Relaxed point defects in NaAlSiTeSe3 (P1)

Each is one defect in a periodic cell, named by the atoms that it adds and removes. Nearby atoms may have rearranged, and its site needn't be the most stable one. Unless it was free, the lattice is the bulk crystal's, which may come from another functional.

Na in place of one Se atom (Al7Na8Se20Si7Te7, charge -3), loosely relaxed in r2SCAN+rVV10:
49
Lattice="-4.5259 1.7167 -9.777 9.6702 -2.8517 -4.473 -5.837 -10.2716 4.5778" pbc="T T T"
Se 4.455 -3.06 -12.635
Se 1.259 -2.692 -11.19
Si 3.457 -2.344 -10.701
Te -2.071 0.25 -10.465
Na 0.469 -4.94 -9.358
Se -2.072 -3.213 -8.944
Se 4.041 -3.412 -8.755
Na -0.178 -10.404 -8.5
Al -2.564 -7.42 -8.385
Al -1.324 -1.024 -8.309
Al 4.936 -1.285 -8.112
Se -0.26 -7.386 -7.803
Se 0.989 -0.715 -7.826
Se -3.618 -6.217 -6.721
Si -7.307 -5.937 -6.318
Na 2.188 -6.033 -6.221
Se -2.185 -0.262 -6.212
Te -6.433 -3.594 -6.053
Si 0.05 0.096 -5.909
Si 4.948 -7.102 -5.799
Si -1.3 -6.687 -5.683
Te -0.261 -4.19 -5.703
Te -1.73 -10.217 -5.627
Te 5.701 -4.52 -5.65
Na -3.905 -7.852 -4.278
Se -6.82 -6.912 -4.309
Se 0.906 -7.58 -4.208
Se 0.762 -0.876 -3.953
Al -5.833 -4.639 -3.674
Al 0.689 -5.358 -3.561
Na -2.011 -2.391 -3.642
Na 4.202 -2.01 -3.55
Na 3.539 -8.445 -3.372
Al 6.72 -5.452 -3.433
Se -3.446 -4.961 -3.229
Se 1.438 -11.448 -3.052
Se 2.915 -4.61 -2.987
Se -0.37 -4.385 -1.6
Se -1.64 -10.549 -1.487
Se 4.604 -10.668 -1.388
Si 0.632 -10.393 -1.209
Te -5.083 -7.775 -1.111
Si 1.811 -3.876 -1.134
Te 1.495 -8.043 -0.903
Se -3.251 -4.906 0.741
Se 1.226 -11.39 0.777
Na -0.475 -6.122 0.957
Al -4.303 -8.916 1.102
Se -1.99 -8.749 1.58

Na in place of one Se atom (Al7Na8Se20Si7Te7, charge +2, atomic moments summing to 0.5 μB), relaxed in r2SCAN+rVV10:
49
Lattice="-4.5259 1.7167 -9.777 9.6702 -2.8517 -4.473 -5.837 -10.2716 4.5778" pbc="T T T"
Se 1.352 -2.662 -11.229
Si 3.591 -2.463 -10.791
Te -1.934 0.169 -10.694
Te 3.142 -6.459 -10.123
Se -1.879 -3.205 -9.017
Na -0.116 -11.022 -8.809
Se 4.158 -3.388 -8.764
Na 1.035 -4.271 -8.641
Al -2.498 -7.44 -8.456
Al -1.191 -0.978 -8.447
Se -5.151 -0.65 -8.156
Na -4.45 -3.92 -7.962
Se 1.144 -0.753 -7.965
Al 3.376 -7.792 -7.919
Se -0.203 -7.094 -7.907
Se -2.012 0.066 -6.464
Se -3.397 -6.458 -6.446
Si -7.347 -5.942 -6.224
Si -1.16 -6.216 -6.019
Te -1.429 -10.358 -5.943
Se 2.701 -6.894 -5.866
Si 4.978 -6.63 -5.775
Na -4.497 -9.151 -5.731
Te 5.891 -4.301 -5.679
Te -0.471 -3.824 -5.656
Se -6.788 -7.094 -4.285
Se -0.478 -7.246 -4.086
Na 3.654 -2.204 -4.082
Se 0.852 -0.737 -4.104
Se 5.898 -7.632 -3.936
Na -2.103 -1.437 -3.88
Al -0.836 -11.467 -3.662
Na 3.032 -8.809 -3.511
Al 0.4 -5.075 -3.541
Al 6.736 -5.41 -3.439
Se 1.491 -11.375 -3.056
Se 2.739 -4.861 -3.076
Se -1.653 -10.481 -1.626
Si -5.595 -10.038 -1.536
Na -1.725 -7.254 -1.357
Se -0.391 -4.218 -1.433
Se 4.609 -10.721 -1.342
Si 0.593 -10.377 -1.198
Te -4.83 -7.668 -1.189
Si 1.865 -3.955 -1.181
Te 1.399 -7.997 -0.934
Se 1.172 -11.359 0.797
Al -4.205 -8.82 1.099
Se -1.875 -8.516 1.652

Na in place of one Se atom (Al7Na8Se20Si7Te7, charge -2, atomic moments summing to 0.4 μB), relaxed in r2SCAN+rVV10:
49
Lattice="-4.5259 1.7167 -9.777 9.6702 -2.8517 -4.473 -5.837 -10.2716 4.5778" pbc="T T T"
Se 4.423 -3.197 -12.583
Se 1.248 -2.688 -11.131
Si 3.461 -2.407 -10.659
Te -2.141 0.284 -10.417
Na 0.241 -4.946 -9.399
Se -2.135 -3.173 -8.939
Se 4.069 -3.442 -8.703
Na -0.25 -10.507 -8.495
Al -2.617 -7.394 -8.362
Al -1.341 -1.005 -8.291
Al 4.968 -1.304 -8.101
Se 0.985 -0.707 -7.856
Se -0.299 -7.41 -7.828
Se -3.612 -6.185 -6.669
Na 2.254 -5.956 -6.429
Si -7.344 -5.991 -6.248
Se -2.161 -0.237 -6.18
Si 5.074 -6.946 -5.911
Te -6.571 -3.617 -5.944
Si 0.081 0.1 -5.923
Te -0.209 -4.17 -5.776
Te -1.665 -10.285 -5.652
Si -1.207 -6.684 -5.671
Te 5.853 -4.436 -5.671
Na -3.799 -8.038 -4.353
Se 1.051 -7.494 -4.344
Se -6.774 -6.984 -4.253
Se 0.809 -0.892 -3.976
Al -5.658 -4.841 -3.738
Na -1.888 -2.333 -3.709
Al 0.785 -5.293 -3.634
Na 4.062 -1.784 -3.482
Al 6.656 -5.406 -3.391
Na 3.381 -8.717 -3.308
Se -3.319 -4.953 -3.259
Se 1.463 -11.417 -3.012
Se 2.958 -4.494 -2.983
Se -0.353 -4.402 -1.658
Se -1.661 -10.536 -1.517
Se 4.58 -10.763 -1.318
Si 0.599 -10.38 -1.179
Te -5.007 -7.79 -1.093
Si 1.795 -3.838 -1.139
Te 1.409 -8.012 -0.891
Se -3.534 -4.844 0.668
Se 1.155 -11.368 0.818
Na -0.524 -6.078 1.019
Al -4.298 -8.941 1.137
Se -1.988 -8.713 1.632

Na in place of one Te atom (Al7Na8Se21Si7Te6, charge +1), relaxed in r2SCAN+rVV10:
49
Lattice="-4.5259 1.7167 -9.777 9.6702 -2.8517 -4.473 -5.837 -10.2716 4.5778" pbc="T T T"
Se 1.149 -2.643 -11.266
Si 3.389 -2.411 -10.849
Te -1.98 0.197 -10.516
Se 4.02 -3.509 -8.913
Se -2.157 -3.209 -8.879
Na 0.89 -4.527 -8.84
Al -2.468 -7.558 -8.444
Al -1.277 -1.032 -8.331
Se -5.415 -0.446 -8.324
Al 4.946 -1.404 -8.191
Na 0.476 -10.712 -8.048
Se -0.138 -7.305 -7.903
Se 1.028 -0.8 -7.779
Se -3.301 -6.549 -6.429
Se -2.158 -0.05 -6.325
Si -7.239 -6.094 -6.151
Se 3.093 -6.506 -6.018
Si -1.061 -6.33 -6.041
Te -6.524 -3.693 -5.859
Si 0.1 0.133 -5.9
Te -1.629 -10.357 -5.769
Te -0.292 -3.943 -5.787
Si 5.363 -6.392 -5.501
Na -3.325 -2.683 -5.484
Se -6.487 -6.976 -4.153
Se -0.457 -7.278 -4.032
Na -3.546 -8.301 -3.93
Se 0.768 -0.868 -3.929
Na 2.721 -8.529 -3.806
Se 5.799 -7.859 -3.689
Al 0.33 -5.055 -3.52
Al -5.788 -4.716 -3.535
Na 4.024 -2.036 -3.506
Al 6.457 -5.577 -3.416
Se 1.44 -11.492 -3.029
Se 2.65 -4.811 -2.97
Se -3.47 -4.4 -3.027
Se -1.71 -10.771 -1.542
Se -0.482 -4.049 -1.486
Na -0.934 -0.709 -1.394
Se 4.693 -10.935 -1.15
Si 0.528 -10.47 -1.186
Si 1.767 -3.894 -1.072
Te -4.939 -7.776 -0.989
Te 1.328 -8.093 -0.891
Na -1.008 -6.144 0.58
Se 1.214 -11.477 0.758
Al -4.195 -8.96 1.216
Se -1.858 -8.771 1.725

Na in place of one Te atom (Al7Na8Se21Si7Te6, charge -1), relaxed in r2SCAN+rVV10:
49
Lattice="-4.5259 1.7167 -9.777 9.6702 -2.8517 -4.473 -5.837 -10.2716 4.5778" pbc="T T T"
Se 4.268 -3.185 -12.628
Se 1.22 -2.856 -10.707
Si 3.439 -2.492 -10.642
Te -1.91 0.153 -10.598
Se 4.322 -3.592 -8.781
Se -2.234 -3.178 -8.84
Al -2.405 -7.493 -8.462
Al -1.262 -1.017 -8.354
Na 1.6 -4.699 -8.327
Na 0.155 -10.938 -8.209
Al 4.992 -1.424 -8.054
Se -0.086 -7.296 -7.912
Se 1.013 -0.723 -7.707
Se -3.25 -6.501 -6.464
Se -2.231 -0.039 -6.385
Se 3.235 -6.414 -6.318
Si -7.32 -6.114 -6.2
Si -1.002 -6.315 -6.061
Si 5.662 -6.175 -6.036
Te -6.515 -3.751 -6.018
Na 7.743 -3.849 -6.047
Te -0.215 -3.926 -5.805
Te -1.664 -10.371 -5.564
Na -3.319 -2.915 -5.632
Se -6.691 -7.054 -4.202
Se -0.343 -7.272 -4.077
Se 5.867 -7.426 -3.99
Na -3.627 -8.115 -3.89
Se 0.57 -0.825 -3.88
Na 2.982 -8.057 -3.822
Al -5.761 -4.858 -3.702
Al 0.357 -5.038 -3.518
Al 6.226 -4.994 -3.441
Se -3.449 -4.939 -3.366
Na 4.376 -2.426 -3.444
Se 1.474 -11.472 -2.924
Se 2.671 -4.891 -2.91
Se -0.503 -4.023 -1.523
Se -1.686 -10.892 -1.364
Si -5.836 -10.06 -1.288
Se 4.617 -10.882 -1.169
Si 0.547 -10.497 -1.073
Si 1.742 -3.905 -1.057
Te 1.277 -8.085 -0.885
Te -5.02 -7.679 -0.933
Na -1.23 -6.048 0.544
Se 1.314 -11.439 0.875
Al -4.314 -8.967 1.226
Se -1.957 -8.798 1.678

Na in place of one Al atom (Al6Na8Se21Si7Te7, charge -2), relaxed in r2SCAN+rVV10:
49
Lattice="-4.5259 1.7167 -9.777 9.6702 -2.8517 -4.473 -5.837 -10.2716 4.5778" pbc="T T T"
Se 1.348 -2.853 -10.892
Si 3.581 -2.499 -10.62
Te -1.963 0.058 -10.63
Na -0.148 -10.93 -8.849
Se -2.146 -3.265 -8.835
Se 4.335 -3.461 -8.667
Al -2.443 -7.434 -8.429
Na 1.729 -4.92 -8.357
Al -1.285 -1.087 -8.392
Se -5.169 -0.511 -8.043
Se -0.12 -7.301 -7.9
Se 1.044 -0.804 -7.869
Se -3.277 -6.421 -6.442
Se -2.113 -0.069 -6.379
Si -7.292 -6.121 -6.302
Te -6.416 -3.817 -6.184
Se 2.98 -6.449 -5.958
Si -1.029 -6.314 -6.037
Si 5.227 -6.43 -5.875
Te -1.567 -10.361 -5.768
Te -0.175 -3.963 -5.773
Te 6.102 -4.076 -5.384
Se -6.914 -7.435 -4.509
Na -3.969 -8.336 -4.313
Se -0.483 -7.31 -4.05
Na -2.291 -1.911 -3.952
Se 0.719 -0.845 -4.04
Se 5.861 -7.515 -3.892
Na 2.941 -8.331 -3.706
Na 3.961 -2.261 -3.749
Al -0.801 -11.509 -3.561
Na -5.971 -5.127 -3.572
Al 0.432 -5.15 -3.521
Al 6.694 -5.401 -3.222
Se -3.369 -4.431 -3.157
Se 1.514 -11.199 -3.08
Se 2.745 -4.99 -2.932
Se -1.652 -10.602 -1.525
Se -0.428 -4.168 -1.523
Se 4.61 -10.769 -1.438
Si -5.712 -10.103 -1.438
Si 0.594 -10.351 -1.167
Te -4.911 -7.736 -1.18
Si 1.81 -4.035 -1.069
Te 1.355 -7.98 -0.863
Na -1.06 -6.098 0.628
Se 1.245 -11.335 0.812
Al -4.242 -8.936 1.061
Se -1.926 -8.833 1.541

Na in place of one Al atom (Al6Na8Se21Si7Te7, charge -1, atomic moments summing to 0.6 μB), relaxed in r2SCAN+rVV10:
49
Lattice="-4.5259 1.7167 -9.777 9.6702 -2.8517 -4.473 -5.837 -10.2716 4.5778" pbc="T T T"
Se 1.342 -2.944 -10.941
Si 3.572 -2.54 -10.664
Te -2.071 0.049 -10.623
Na -0.145 -10.914 -8.925
Se -2.281 -3.24 -8.804
Se 4.348 -3.451 -8.7
Al -2.381 -7.479 -8.48
Al -1.358 -1.07 -8.369
Na 1.715 -4.796 -8.242
Se -5.179 -0.556 -8.09
Se -0.063 -7.271 -7.92
Se 0.999 -0.878 -7.888
Na 3.08 -8.338 -7.48
Se -3.248 -6.514 -6.481
Si -7.118 -6.182 -6.267
Se -2.086 -0.032 -6.33
Si -1.017 -6.333 -6.043
Si 5.099 -6.34 -5.934
Te -1.566 -10.399 -5.842
Se 2.877 -6.26 -5.838
Te -6.167 -3.892 -5.787
Te -0.26 -3.951 -5.738
Te 6.087 -4.048 -5.462
Se -6.757 -7.602 -4.584
Na -3.901 -8.507 -4.416
Se -0.477 -7.356 -4.076
Se 5.892 -7.514 -4.045
Se 0.815 -0.76 -4.034
Na -2.207 -1.921 -3.885
Na 3.837 -2.247 -3.818
Al -0.751 -11.496 -3.619
Na 2.992 -8.25 -3.608
Al 0.408 -5.192 -3.532
Se -3.849 -4.375 -3.424
Al 6.693 -5.388 -3.306
Se 1.572 -11.171 -3.139
Se 2.684 -4.96 -2.866
Se -1.602 -10.593 -1.577
Se -0.565 -4.241 -1.564
Si -5.67 -10.092 -1.458
Se 4.807 -10.609 -1.437
Si 0.644 -10.347 -1.22
Te -4.806 -7.728 -1.248
Si 1.662 -4.024 -1.049
Te 1.403 -7.982 -0.875
Se 1.322 -11.373 0.732
Na -0.77 -5.924 0.889
Al -4.132 -8.835 1.033
Se -1.797 -8.711 1.499

Al in place of one Se atom (Al8Na7Se20Si7Te7, charge +1), relaxed in r2SCAN+rVV10:
49
Lattice="-4.5259 1.7167 -9.777 9.6702 -2.8517 -4.473 -5.837 -10.2716 4.5778" pbc="T T T"
Se 1.411 -2.652 -11.065
Te -1.768 0.049 -10.694
Si 3.654 -2.399 -10.63
Na -0.274 -11.075 -9.062
Se -1.958 -3.331 -8.984
Na 1.107 -4.53 -8.798
Se 4.272 -3.38 -8.649
Al -2.376 -7.453 -8.439
Al -1.179 -1.138 -8.411
Se -5.039 -0.527 -7.973
Se 1.143 -1.108 -7.818
Se -0.202 -6.957 -7.437
Se -3.653 -6.644 -6.566
Se -1.98 0.043 -6.504
Si -7.385 -6.053 -6.335
Se 3.399 -7.002 -6.214
Si 0.264 0.094 -6.082
Te -1.497 -10.26 -5.793
Si -1.583 -6.199 -5.816
Te -6.51 -3.757 -5.824
Te 6.124 -4.289 -5.469
Te -1.398 -3.749 -5.154
Na -4.466 -9.036 -5.032
Se -6.981 -7.208 -4.385
Se 0.813 -0.849 -4.057
Na 4.048 -2.354 -3.871
Al -5.683 -5.255 -3.806
Na -2.154 -0.857 -3.663
Al -0.846 -11.418 -3.558
Na 3.321 -8.601 -3.616
Se -1.315 -6.983 -3.611
Al -3.165 -5.175 -3.368
Al 0.071 -4.963 -3.293
Se 1.518 -11.099 -3.196
Al 6.859 -5.404 -3.239
Se 2.445 -4.966 -3.184
Se 4.58 -10.751 -1.528
Se -1.551 -10.572 -1.447
Te -4.705 -7.83 -1.333
Si -3.996 -3.936 -1.339
Si 0.705 -10.343 -1.191
Se -0.392 -4.009 -1.197
Si 1.89 -4.011 -1.152
Te 1.517 -7.984 -0.892
Se 1.43 -11.385 0.734
Se -3.53 -4.778 0.786
Al -4.179 -8.919 0.973
Na -0.558 -6.008 1.07
Se -1.899 -8.705 1.576

Al in place of one Se atom (Al8Na7Se20Si7Te7, charge +3), relaxed in r2SCAN+rVV10:
49
Lattice="-4.5259 1.7167 -9.777 9.6702 -2.8517 -4.473 -5.837 -10.2716 4.5778" pbc="T T T"
Se 1.471 -2.535 -11.209
Si 3.728 -2.414 -10.709
Te -1.868 0.083 -10.734
Te 2.994 -6.568 -10.124
Na -0.431 -11.166 -9.17
Se -2.022 -3.254 -8.902
Na 1.02 -4.149 -8.818
Se 4.24 -3.363 -8.686
Al -2.377 -7.503 -8.409
Al -1.21 -1.016 -8.41
Se 1.144 -0.997 -7.969
Se -5.012 -0.667 -8.011
Al 2.434 -7.773 -7.917
Se -0.105 -6.863 -7.551
Se -1.906 0.189 -6.502
Se -3.501 -6.712 -6.411
Si -7.506 -6.054 -6.207
Na -4.408 -9.641 -5.959
Te -1.289 -10.31 -5.907
Se 3.255 -6.982 -5.878
Si -1.418 -6.272 -5.743
Te 6.129 -4.383 -5.609
Te -1.159 -3.802 -5.178
Se -7.313 -7.143 -4.179
Na 3.733 -2.362 -4.196
Se 0.881 -0.828 -4.16
Na -2.149 -0.86 -3.807
Al -0.843 -11.408 -3.584
Se -0.964 -7.053 -3.583
Na 3.372 -8.844 -3.534
Al 0.45 -5.012 -3.423
Al 6.891 -5.416 -3.323
Se 1.514 -11.151 -3.144
Se 2.746 -5.012 -3.051
Al -2.296 -4.974 -2.854
Se 4.518 -10.813 -1.57
Si -5.476 -10.082 -1.59
Se -1.568 -10.486 -1.504
Si -4.102 -3.993 -1.365
Se -0.386 -3.991 -1.375
Te -4.519 -7.777 -1.347
Si 0.678 -10.336 -1.182
Si 1.983 -4.016 -1.118
Te 1.539 -7.987 -0.823
Se -3.512 -4.818 0.713
Se 1.368 -11.401 0.762
Al -4.089 -8.915 0.965
Na -0.548 -6.082 1.064
Se -1.853 -8.712 1.813

Al in place of one Se atom (Al8Na7Se20Si7Te7, charge -1), loosely relaxed in r2SCAN+rVV10:
49
Lattice="-4.5259 1.7167 -9.777 9.6702 -2.8517 -4.473 -5.837 -10.2716 4.5778" pbc="T T T"
Se 1.24 -2.637 -11.166
Si 3.484 -2.358 -10.82
Te -2.052 0.185 -10.511
Se 4.075 -3.464 -8.889
Se -2.209 -3.206 -8.855
Na 1.098 -4.504 -8.781
Na -0.026 -10.695 -8.551
Al -2.5 -7.486 -8.512
Al -1.363 -1.028 -8.306
Se -5.324 -0.291 -8.324
Al 4.953 -1.355 -8.165
Se -0.174 -7.227 -8.029
Se 0.967 -0.67 -7.848
Se -3.319 -6.44 -6.531
Si -7.295 -5.947 -6.234
Se -2.187 -0.193 -6.216
Si -1.073 -6.285 -6.125
Te -6.393 -3.614 -6.072
Al 2.828 -6.271 -5.874
Te -0.215 -3.929 -5.86
Si 0.052 0.118 -5.908
Te -1.593 -10.292 -5.728
Si 5.109 -7.187 -5.714
Te 5.413 -4.549 -5.662
Se -0.506 -7.354 -4.193
Se -6.785 -6.824 -4.188
Na -3.703 -7.952 -3.957
Se 0.771 -0.875 -3.958
Al 0.93 -5.388 -3.945
Al -5.951 -4.521 -3.634
Na -2.064 -2.263 -3.632
Al 6.562 -5.392 -3.426
Na 4.188 -2.194 -3.43
Na 3.466 -8.521 -3.182
Se -3.542 -4.893 -3.244
Se 1.441 -11.492 -3.03
Se 2.952 -4.908 -2.791
Se -0.322 -4.368 -1.865
Se -1.709 -10.781 -1.488
Se 4.631 -10.747 -1.323
Si 0.537 -10.515 -1.19
Si 1.759 -3.946 -1.101
Te 1.256 -8.101 -0.978
Te -5.019 -7.778 -1.007
Na -0.593 -5.986 0.741
Se -3.379 -4.897 0.711
Se 1.24 -11.431 0.797
Al -4.219 -8.971 1.169
Se -1.902 -8.742 1.701

Al in place of one Se atom (Al8Na7Se20Si7Te7, charge +2, atomic moments summing to 0.4 μB), relaxed in r2SCAN+rVV10:
49
Lattice="-4.5259 1.7167 -9.777 9.6702 -2.8517 -4.473 -5.837 -10.2716 4.5778" pbc="T T T"
Se 1.483 -2.615 -11.06
Te -1.831 0.07 -10.752
Si 3.743 -2.415 -10.633
Na -0.208 -11.073 -8.974
Se -1.92 -3.281 -8.976
Na 1.123 -4.478 -8.79
Se 4.318 -3.364 -8.623
Al -1.154 -1.061 -8.453
Al -2.362 -7.451 -8.372
Se -5.009 -0.588 -7.983
Se 1.182 -0.955 -7.926
Se -0.195 -6.923 -7.374
Se -3.661 -6.722 -6.463
Se -1.944 0.11 -6.537
Si -7.311 -6.068 -6.288
Se 3.245 -6.962 -6.097
Na -4.469 -9.632 -5.987
Te -1.316 -10.299 -5.843
Si 5.51 -6.742 -5.753
Te -6.391 -3.763 -5.755
Si -1.599 -6.236 -5.749
Te 6.084 -4.29 -5.483
Te -1.486 -3.77 -5.084
Se -6.917 -7.234 -4.342
Na 3.472 -2.403 -4.287
Se 0.825 -0.773 -4.137
Se 6.104 -7.615 -3.695
Na -2.16 -0.843 -3.716
Al -5.874 -5.224 -3.647
Al -0.783 -11.394 -3.545
Na 3.295 -8.657 -3.536
Se -1.346 -7.012 -3.539
Al 6.887 -5.38 -3.25
Al -3.119 -5.183 -3.248
Al 0.037 -4.99 -3.245
Se 2.403 -4.989 -3.164
Se 1.573 -11.124 -3.098
Si -5.533 -10.066 -1.589
Se 4.65 -10.734 -1.458
Se -1.535 -10.492 -1.472
Te -4.663 -7.727 -1.282
Si 0.716 -10.33 -1.127
Se -0.42 -4.035 -1.147
Si 1.866 -4.003 -1.135
Te 1.553 -7.977 -0.819
Se 1.432 -11.383 0.8
Al -4.142 -8.87 1.006
Na -0.453 -6.04 1.117
Se -1.852 -8.702 1.605

Al in place of one Te atom (Al8Na7Se21Si7Te6, charge -1), loosely relaxed in r2SCAN+rVV10:
49
Lattice="-4.5259 1.7167 -9.777 9.6702 -2.8517 -4.473 -5.837 -10.2716 4.5778" pbc="T T T"
Se 4.162 -3.24 -12.791
Se 1.16 -2.834 -10.897
Si 3.413 -2.497 -10.775
Te -1.96 0.173 -10.521
Se -2.277 -3.193 -8.865
Se 4.249 -3.526 -8.828
Na -0.202 -10.908 -8.675
Al -2.436 -7.511 -8.452
Na 1.44 -4.644 -8.498
Al -1.295 -1.066 -8.321
Al 5.058 -1.389 -8.146
Se -0.095 -7.276 -7.958
Se 1.029 -0.827 -7.803
Se -3.238 -6.63 -6.383
Se -2.132 -0.118 -6.292
Se 3.28 -6.513 -6.19
Si -7.308 -6.071 -6.195
Si -0.991 -6.372 -6.065
Te -6.393 -3.744 -5.941
Si 0.121 0.089 -5.908
Te -1.586 -10.422 -5.763
Si 5.656 -6.591 -5.828
Te -0.247 -3.978 -5.809
Al 5.706 -4.136 -5.733
Se -6.785 -7.028 -4.172
Na -2.692 -2.256 -4.221
Se -0.256 -7.341 -4.111
Se 0.744 -0.905 -3.928
Na -3.318 -8.351 -3.815
Na 2.908 -8.387 -3.81
Se 5.899 -7.72 -3.791
Al -5.748 -4.899 -3.666
Na 4.077 -2.033 -3.597
Al 0.429 -5.103 -3.55
Al 6.231 -5.277 -3.401
Se -3.42 -5.045 -3.23
Se 1.528 -11.204 -3.114
Se 2.719 -4.793 -2.95
Se -1.655 -10.583 -1.591
Se -0.486 -4.111 -1.575
Se 4.639 -10.815 -1.295
Si 0.592 -10.354 -1.22
Si 1.736 -3.893 -1.08
Te -4.922 -7.814 -1.036
Te 1.375 -7.987 -0.861
Se 1.23 -11.391 0.739
Na -0.884 -5.939 0.768
Al -4.222 -8.998 1.178
Se -1.89 -8.774 1.705

Al in place of one Te atom (Al8Na7Se21Si7Te6, charge -3), relaxed in r2SCAN+rVV10:
49
Lattice="-4.5259 1.7167 -9.777 9.6702 -2.8517 -4.473 -5.837 -10.2716 4.5778" pbc="T T T"
Se 1.396 -2.652 -11.03
Si 3.663 -2.377 -10.688
Te -1.811 0.124 -10.669
Na -0.462 -11.172 -8.996
Se -2.037 -3.221 -8.929
Se 4.139 -3.525 -8.728
Na 1.32 -4.46 -8.483
Al -1.221 -1.029 -8.405
Al -2.53 -7.462 -8.344
Se -5.158 -0.708 -7.993
Se -0.204 -7.099 -7.917
Se 1.087 -0.888 -7.811
Al 5.381 -2.323 -7.042
Se -2.097 -0.056 -6.411
Se 2.9 -6.663 -6.261
Se -3.343 -6.659 -6.243
Si -7.492 -6.037 -6.23
Te -1.294 -10.379 -6.065
Si -1.108 -6.301 -5.983
Te -6.646 -3.707 -5.959
Si 0.14 0.114 -5.967
Si 5.276 -6.227 -5.943
Al 6.544 -4.164 -5.79
Te -0.379 -3.905 -5.695
Se -6.986 -7.058 -4.254
Na -2.785 -2.181 -4.311
Se -0.34 -7.263 -4.032
Se 0.673 -0.848 -3.968
Se 5.787 -7.418 -3.94
Na -2.857 -8.902 -3.77
Na 2.853 -8.348 -3.799
Al -5.98 -4.93 -3.709
Na 4.524 -2.514 -3.658
Al 6.686 -5.154 -3.481
Al 0.401 -5.053 -3.488
Se -3.677 -4.812 -3.254
Se 1.34 -10.988 -3.148
Se 2.748 -4.906 -3.036
Se -0.378 -4.033 -1.489
Se 4.471 -10.791 -1.407
Se -1.732 -10.687 -1.423
Si 0.494 -10.22 -1.202
Te -4.865 -7.787 -1.177
Si 1.878 -3.96 -1.138
Te 1.19 -7.86 -0.707
Se 1.258 -11.312 0.704
Na -1.199 -5.916 0.691
Al -4.298 -8.951 1.092
Se -1.997 -8.706 1.694

Al in place of one Te atom (Al8Na7Se21Si7Te6, charge -2, atomic moments summing to 0.2 μB), relaxed in r2SCAN+rVV10:
49
Lattice="-4.5259 1.7167 -9.777 9.6702 -2.8517 -4.473 -5.837 -10.2716 4.5778" pbc="T T T"
Se 1.38 -2.607 -11.017
Si 3.659 -2.341 -10.705
Te -1.885 0.164 -10.617
Na -0.395 -11.073 -8.936
Se -2.116 -3.201 -8.937
Se 4.153 -3.545 -8.779
Na 1.271 -4.445 -8.553
Al -2.497 -7.465 -8.366
Al -1.251 -1.031 -8.383
Se -5.176 -0.64 -8.04
Se -0.175 -7.096 -7.942
Se 1.064 -0.902 -7.81
Al 5.367 -2.282 -7.147
Se -2.107 -0.042 -6.389
Se -3.322 -6.666 -6.271
Se 2.95 -6.724 -6.255
Si -7.449 -6.052 -6.25
Te -1.276 -10.361 -6.017
Si 5.271 -6.386 -5.953
Si -1.087 -6.306 -6.006
Te -6.592 -3.72 -5.969
Si 0.134 0.101 -5.958
Al 6.177 -4.151 -5.65
Te -0.371 -3.905 -5.733
Na -2.863 -2.224 -4.436
Se -6.937 -7.075 -4.273
Se -0.304 -7.262 -4.059
Se 5.805 -7.443 -3.911
Se 0.654 -0.854 -3.95
Na -2.879 -8.88 -3.765
Na 2.862 -8.378 -3.768
Al -5.938 -4.959 -3.736
Al 0.406 -5.039 -3.524
Al 6.668 -5.177 -3.404
Na 4.471 -2.258 -3.408
Se -3.616 -4.85 -3.268
Se 1.397 -11.062 -3.142
Se 2.737 -4.831 -3.022
Se -0.433 -4.049 -1.525
Se 4.511 -10.775 -1.41
Se -1.688 -10.74 -1.425
Si 0.543 -10.262 -1.201
Te -4.85 -7.809 -1.18
Si 1.817 -3.912 -1.135
Te 1.234 -7.896 -0.751
Se 1.313 -11.338 0.71
Na -1.103 -5.932 0.714
Al -4.287 -8.961 1.093
Se -1.972 -8.728 1.669

Si in place of one Se atom (Al7Na7Se20Si8Te7, charge -2), loosely relaxed in r2SCAN+rVV10:
49
Lattice="-4.5259 1.7167 -9.777 9.6702 -2.8517 -4.473 -5.837 -10.2716 4.5778" pbc="T T T"
Se 1.308 -2.85 -10.846
Te -1.818 0.099 -10.66
Si 3.542 -2.488 -10.599
Se -2.058 -3.237 -8.936
Na 0.148 -11.036 -8.56
Se 4.299 -3.44 -8.634
Al -2.439 -7.481 -8.448
Na 1.653 -4.897 -8.406
Al -1.178 -1.086 -8.427
Se -0.097 -7.336 -7.953
Se -5.231 -0.529 -8.011
Se 1.106 -0.714 -7.812
Se 3.245 -6.805 -6.473
Se -3.238 -6.527 -6.43
Se -2.115 -0.057 -6.448
Si -7.257 -6.134 -6.256
Si -0.978 -6.326 -6.097
Te -6.325 -3.82 -6.099
Si 5.51 -6.645 -5.964
Te -0.174 -3.962 -5.894
Te -1.576 -10.363 -5.769
Te 6.007 -4.163 -5.409
Se -6.568 -7.12 -4.327
Na -2.637 -2.104 -4.343
Se -0.377 -7.342 -4.132
Na 3.617 -2.437 -3.997
Se 0.655 -0.883 -3.98
Al -5.335 -5.003 -3.908
Na -3.339 -8.066 -3.788
Na 2.674 -7.985 -3.814
Se 5.731 -7.514 -3.737
Al -0.782 -11.487 -3.56
Al -0.505 -4.966 -3.366
Al 6.616 -5.372 -3.2
Si -3.065 -4.818 -3.21
Se 1.519 -11.128 -3.071
Se 2.19 -4.864 -3.092
Se -1.667 -10.57 -1.533
Si -5.727 -10.103 -1.376
Se 4.664 -10.883 -1.224
Se -0.539 -3.946 -1.175
Si 0.583 -10.321 -1.15
Si 1.733 -3.944 -1.092
Te -4.999 -7.74 -0.992
Te 1.326 -7.942 -0.828
Na -1.214 -6.16 0.548
Se 1.214 -11.357 0.79
Al -4.3 -8.999 1.182
Se -1.949 -8.839 1.599
